Relaxed surfaces of Cu3Hf8Te6LaCa3SrY (I4/mmm)

Miller indices refer to the conventional cell with roughly a = 4.5 Å, c = 119.1 Å. A slab's termination, or an adsorbate's site, needn't be the most stable one. Unless it was free, the lattice is the bulk crystal's, which may come from another functional.

A (001) slab (6 Ca, 6 Cu, 16 Hf, 2 La, 2 Sr, 12 Te and 2 Y atoms), relaxed in r2SCAN:
46
Lattice="4.485 0 0 0 4.485 0 0 0 71.8316" pbc="T T F"
Te 2.243 2.243 7.798
Sr 0 0 7.94
Ca 2.243 2.243 11.098
Te 0 0 11.195
Te 2.243 2.243 14.318
Ca 0 0 14.384
Ca 2.243 2.243 17.486
Te 0 0 17.586
Te 2.243 2.243 20.627
La 0 0 20.997
Y 2.243 2.243 23.697
Te 0 0 24.286
Hf 2.243 0 26.546
Hf 0 2.243 26.546
Hf 0 0 28.641
Hf 2.243 2.243 28.647
Cu 2.243 0 30.352
Cu 0 2.243 30.352
Hf 0 0 32.096
Hf 2.243 2.243 32.098
Hf 2.243 0 34.187
Hf 0 2.243 34.187
Cu 0 0 35.916
Cu 2.243 2.243 35.916
Hf 2.243 0 37.645
Hf 0 2.243 37.645
Hf 0 0 39.736
Hf 2.243 2.243 39.734
Cu 2.243 0 41.479
Cu 0 2.243 41.479
Hf 0 0 43.191
Hf 2.243 2.243 43.185
Hf 2.243 0 45.285
Hf 0 2.243 45.285
Te 0 0 47.546
Y 2.243 2.243 48.135
La 0 0 50.835
Te 2.243 2.243 51.204
Te 0 0 54.246
Ca 2.243 2.243 54.346
Ca 0 0 57.447
Te 2.243 2.243 57.514
Te 0 0 60.636
Ca 2.243 2.243 60.734
Sr 0 0 63.892
Te 2.243 2.243 64.033

A (001) slab with Sr2Te2 beyond the crystal's formula (6 Ca, 6 Cu, 16 Hf, 2 La, 4 Sr, 14 Te and 2 Y atoms), relaxed in r2SCAN:
50
Lattice="4.485 0 0 0 4.485 0 0 0 78.6477" pbc="T T F"
Te 0 0 7.756
Sr 2.243 2.243 7.961
Sr 0 0 11.197
Te 2.243 2.243 11.292
Ca 2.243 2.243 14.54
Te 0 0 14.557
Te 2.243 2.243 17.729
Ca 0 0 17.761
Ca 2.243 2.243 20.892
Te 0 0 20.98
Te 2.243 2.243 24.031
La 0 0 24.395
Y 2.243 2.243 27.1
Te 0 0 27.687
Hf 2.243 0 29.951
Hf 0 2.243 29.951
Hf 0 0 32.046
Hf 2.243 2.243 32.052
Cu 2.243 0 33.758
Cu 0 2.243 33.758
Hf 0 0 35.503
Hf 2.243 2.243 35.504
Hf 2.243 0 37.594
Hf 0 2.243 37.594
Cu 0 0 39.324
Cu 2.243 2.243 39.324
Hf 2.243 0 41.054
Hf 0 2.243 41.054
Hf 0 0 43.145
Hf 2.243 2.243 43.143
Cu 2.243 0 44.889
Cu 0 2.243 44.889
Hf 0 0 46.602
Hf 2.243 2.243 46.595
Hf 2.243 0 48.697
Hf 0 2.243 48.697
Te 0 0 50.961
Y 2.243 2.243 51.548
La 0 0 54.253
Te 2.243 2.243 54.616
Te 0 0 57.668
Ca 2.243 2.243 57.755
Ca 0 0 60.886
Te 2.243 2.243 60.918
Te 0 0 64.091
Ca 2.243 2.243 64.107
Te 2.243 2.243 67.356
Sr 0 0 67.451
Sr 2.243 2.243 70.687
Te 0 0 70.892

A (001) slab with Ca2Sr2Te4 beyond the crystal's formula (8 Ca, 6 Cu, 16 Hf, 2 La, 4 Sr, 16 Te and 2 Y atoms), relaxed in r2SCAN:
54
Lattice="4.485 0 0 0 4.485 0 0 0 85.2408" pbc="T T F"
Te 0 0 7.754
Ca 2.243 2.243 7.991
Sr 0 0 11.124
Te 2.243 2.243 11.161
Te 0 0 14.566
Sr 2.243 2.243 14.552
Ca 0 0 17.836
Te 2.243 2.243 17.881
Te 0 0 21.035
Ca 2.243 2.243 21.077
Ca 0 0 24.197
Te 2.243 2.243 24.29
Te 0 0 27.337
La 2.243 2.243 27.7
Y 0 0 30.403
Te 2.243 2.243 30.991
Hf 2.243 0 33.25
Hf 0 2.243 33.25
Hf 2.243 2.243 35.344
Hf 0 0 35.351
Cu 2.243 0 37.057
Cu 0 2.243 37.057
Hf 0 0 38.802
Hf 2.243 2.243 38.8
Hf 2.243 0 40.891
Hf 0 2.243 40.891
Cu 0 0 42.62
Cu 2.243 2.243 42.62
Hf 2.243 0 44.35
Hf 0 2.243 44.35
Hf 0 0 46.439
Hf 2.243 2.243 46.44
Cu 2.243 0 48.184
Cu 0 2.243 48.184
Hf 0 0 49.89
Hf 2.243 2.243 49.896
Hf 2.243 0 51.991
Hf 0 2.243 51.991
Te 2.243 2.243 54.25
Y 0 0 54.838
La 2.243 2.243 57.541
Te 0 0 57.903
Ca 0 0 61.044
Te 2.243 2.243 60.951
Te 0 0 64.206
Ca 2.243 2.243 64.164
Ca 0 0 67.405
Te 2.243 2.243 67.36
Te 0 0 70.675
Sr 2.243 2.243 70.689
Sr 0 0 74.117
Te 2.243 2.243 74.079
Ca 2.243 2.243 77.25
Te 0 0 77.487

A (001) slab with Ca6Sr2Te8 beyond the crystal's formula (12 Ca, 6 Cu, 16 Hf, 2 La, 4 Sr, 20 Te and 2 Y atoms), relaxed in r2SCAN:
62
Lattice="4.485 0 0 0 4.485 0 0 0 98.0701" pbc="T T F"
Te 0 0 7.797
Ca 2.243 2.243 8.004
Ca 0 0 11.025
Te 2.243 2.243 11.111
Te 0 0 14.246
Ca 2.243 2.243 14.298
Sr 0 0 17.584
Te 2.243 2.243 17.554
Te 0 0 20.995
Sr 2.243 2.243 20.958
Ca 0 0 24.255
Te 2.243 2.243 24.292
Te 0 0 27.45
Ca 2.243 2.243 27.49
Ca 0 0 30.611
Te 2.243 2.243 30.702
Te 0 0 33.749
La 2.243 2.243 34.113
Y 0 0 36.817
Te 2.243 2.243 37.403
Hf 2.243 0 39.666
Hf 0 2.243 39.666
Hf 0 0 41.767
Hf 2.243 2.243 41.761
Cu 2.243 0 43.472
Cu 0 2.243 43.472
Hf 0 0 45.218
Hf 2.243 2.243 45.216
Hf 2.243 0 47.306
Hf 0 2.243 47.306
Cu 0 0 49.035
Cu 2.243 2.243 49.035
Hf 2.243 0 50.764
Hf 0 2.243 50.764
Hf 0 0 52.852
Hf 2.243 2.243 52.854
Cu 2.243 0 54.598
Cu 0 2.243 54.598
Hf 0 0 56.303
Hf 2.243 2.243 56.309
Hf 2.243 0 58.404
Hf 0 2.243 58.404
Te 2.243 2.243 60.667
Y 0 0 61.253
La 2.243 2.243 63.957
Te 0 0 64.321
Te 2.243 2.243 67.368
Ca 0 0 67.459
Te 0 0 70.62
Ca 2.243 2.243 70.58
Ca 0 0 73.815
Te 2.243 2.243 73.778
Te 0 0 77.075
Sr 2.243 2.243 77.112
Sr 0 0 80.486
Te 2.243 2.243 80.516
Te 0 0 83.824
Ca 2.243 2.243 83.772
Ca 0 0 87.045
Te 2.243 2.243 86.959
Ca 2.243 2.243 90.066
Te 0 0 90.274

A (001) slab with Ca4Sr2Te6 beyond the crystal's formula (10 Ca, 6 Cu, 16 Hf, 2 La, 4 Sr, 18 Te and 2 Y atoms), relaxed in r2SCAN:
58
Lattice="4.485 0 0 0 4.485 0 0 0 91.6453" pbc="T T F"
Te 2.243 2.243 7.765
Ca 0 0 7.955
Ca 2.243 2.243 11.001
Te 0 0 11.058
Te 2.243 2.243 14.304
Sr 0 0 14.378
Sr 2.243 2.243 17.719
Te 0 0 17.775
Ca 0 0 21.029
Te 2.243 2.243 21.063
Te 0 0 24.225
Ca 2.243 2.243 24.26
Ca 0 0 27.386
Te 2.243 2.243 27.479
Te 0 0 30.528
La 2.243 2.243 30.89
Y 0 0 33.601
Te 2.243 2.243 34.183
Hf 2.243 0 36.45
Hf 0 2.243 36.45
Hf 2.243 2.243 38.546
Hf 0 0 38.552
Cu 2.243 0 40.258
Cu 0 2.243 40.258
Hf 0 0 42.004
Hf 2.243 2.243 42.002
Hf 2.243 0 44.093
Hf 0 2.243 44.093
Cu 0 0 45.823
Cu 2.243 2.243 45.823
Hf 2.243 0 47.552
Hf 0 2.243 47.552
Hf 0 0 49.642
Hf 2.243 2.243 49.643
Cu 2.243 0 51.388
Cu 0 2.243 51.388
Hf 0 0 53.094
Hf 2.243 2.243 53.099
Hf 2.243 0 55.195
Hf 0 2.243 55.195
Te 2.243 2.243 57.462
Y 0 0 58.044
La 2.243 2.243 60.755
Te 0 0 61.117
Te 2.243 2.243 64.167
Ca 0 0 64.259
Te 0 0 67.42
Ca 2.243 2.243 67.385
Ca 0 0 70.616
Te 2.243 2.243 70.583
Te 0 0 73.87
Sr 2.243 2.243 73.926
Sr 0 0 77.267
Te 2.243 2.243 77.341
Te 0 0 80.588
Ca 2.243 2.243 80.644
Ca 0 0 83.69
Te 2.243 2.243 83.88

A (001) slab with Ca6La2Sr2Te12Y2 beyond the crystal's formula (12 Ca, 6 Cu, 16 Hf, 4 La, 4 Sr, 24 Te and 4 Y atoms), relaxed in r2SCAN:
70
Lattice="4.485 0 0 0 4.485 0 0 0 111.4838" pbc="T T F"
Te 0 0 7.82
Y 2.243 2.243 8.464
La 0 0 11.117
Te 2.243 2.243 11.473
Te 0 0 14.536
Ca 2.243 2.243 14.623
Ca 0 0 17.748
Te 2.243 2.243 17.785
Te 0 0 20.946
Ca 2.243 2.243 20.982
Te 2.243 2.243 24.243
Sr 0 0 24.283
Te 0 0 27.69
Sr 2.243 2.243 27.653
Ca 0 0 30.953
Te 2.243 2.243 30.988
Te 0 0 34.148
Ca 2.243 2.243 34.189
Ca 0 0 37.312
Te 2.243 2.243 37.402
Te 0 0 40.451
La 2.243 2.243 40.816
Y 0 0 43.52
Te 2.243 2.243 44.107
Hf 2.243 0 46.371
Hf 0 2.243 46.371
Hf 0 0 48.472
Hf 2.243 2.243 48.466
Cu 2.243 0 50.178
Cu 0 2.243 50.178
Hf 0 0 51.924
Hf 2.243 2.243 51.922
Hf 2.243 0 54.013
Hf 0 2.243 54.013
Cu 0 0 55.742
Cu 2.243 2.243 55.742
Hf 2.243 0 57.471
Hf 0 2.243 57.471
Hf 0 0 59.56
Hf 2.243 2.243 59.562
Cu 2.243 0 61.306
Cu 0 2.243 61.306
Hf 0 0 63.012
Hf 2.243 2.243 63.018
Hf 2.243 0 65.113
Hf 0 2.243 65.113
Te 2.243 2.243 67.376
Y 0 0 67.964
La 2.243 2.243 70.668
Te 0 0 71.033
Te 2.243 2.243 74.082
Ca 0 0 74.172
Te 0 0 77.336
Ca 2.243 2.243 77.295
Ca 0 0 80.531
Te 2.243 2.243 80.496
Te 0 0 83.794
Sr 2.243 2.243 83.831
Sr 0 0 87.201
Te 2.243 2.243 87.241
Te 0 0 90.538
Ca 2.243 2.243 90.502
Ca 0 0 93.736
Te 2.243 2.243 93.699
Te 0 0 96.948
Ca 2.243 2.243 96.861
Te 2.243 2.243 100.011
La 0 0 100.367
Y 2.243 2.243 103.02
Te 0 0 103.663

A (001) slab with Ca6La2Sr2Te10 beyond the crystal's formula (12 Ca, 6 Cu, 16 Hf, 4 La, 4 Sr, 22 Te and 2 Y atoms), relaxed in r2SCAN:
66
Lattice="4.485 0 0 0 4.485 0 0 0 104.9074" pbc="T T F"
Te 2.243 2.243 7.943
La 0 0 8.203
Te 0 0 11.344
Ca 2.243 2.243 11.25
Ca 0 0 14.522
Te 2.243 2.243 14.467
Te 0 0 17.679
Ca 2.243 2.243 17.685
Sr 0 0 21.01
Te 2.243 2.243 20.954
Te 0 0 24.409
Sr 2.243 2.243 24.367
Ca 0 0 27.671
Te 2.243 2.243 27.704
Te 0 0 30.864
Ca 2.243 2.243 30.904
Ca 0 0 34.026
Te 2.243 2.243 34.117
Te 0 0 37.164
La 2.243 2.243 37.529
Y 0 0 40.234
Te 2.243 2.243 40.82
Hf 2.243 0 43.083
Hf 0 2.243 43.083
Hf 0 0 45.185
Hf 2.243 2.243 45.178
Cu 2.243 0 46.89
Cu 0 2.243 46.89
Hf 0 0 48.636
Hf 2.243 2.243 48.634
Hf 2.243 0 50.725
Hf 0 2.243 50.725
Cu 0 0 52.454
Cu 2.243 2.243 52.454
Hf 2.243 0 54.183
Hf 0 2.243 54.183
Hf 0 0 56.272
Hf 2.243 2.243 56.273
Cu 2.243 0 58.018
Cu 0 2.243 58.018
Hf 0 0 59.723
Hf 2.243 2.243 59.729
Hf 2.243 0 61.824
Hf 0 2.243 61.824
Te 2.243 2.243 64.087
Y 0 0 64.674
La 2.243 2.243 67.378
Te 0 0 67.743
Te 2.243 2.243 70.79
Ca 0 0 70.882
Te 0 0 74.043
Ca 2.243 2.243 74.003
Ca 0 0 77.236
Te 2.243 2.243 77.204
Te 0 0 80.498
Sr 2.243 2.243 80.54
Sr 0 0 83.898
Te 2.243 2.243 83.954
Te 0 0 87.229
Ca 2.243 2.243 87.222
Ca 0 0 90.385
Te 2.243 2.243 90.441
Te 0 0 93.564
Ca 2.243 2.243 93.657
La 0 0 96.704
Te 2.243 2.243 96.965
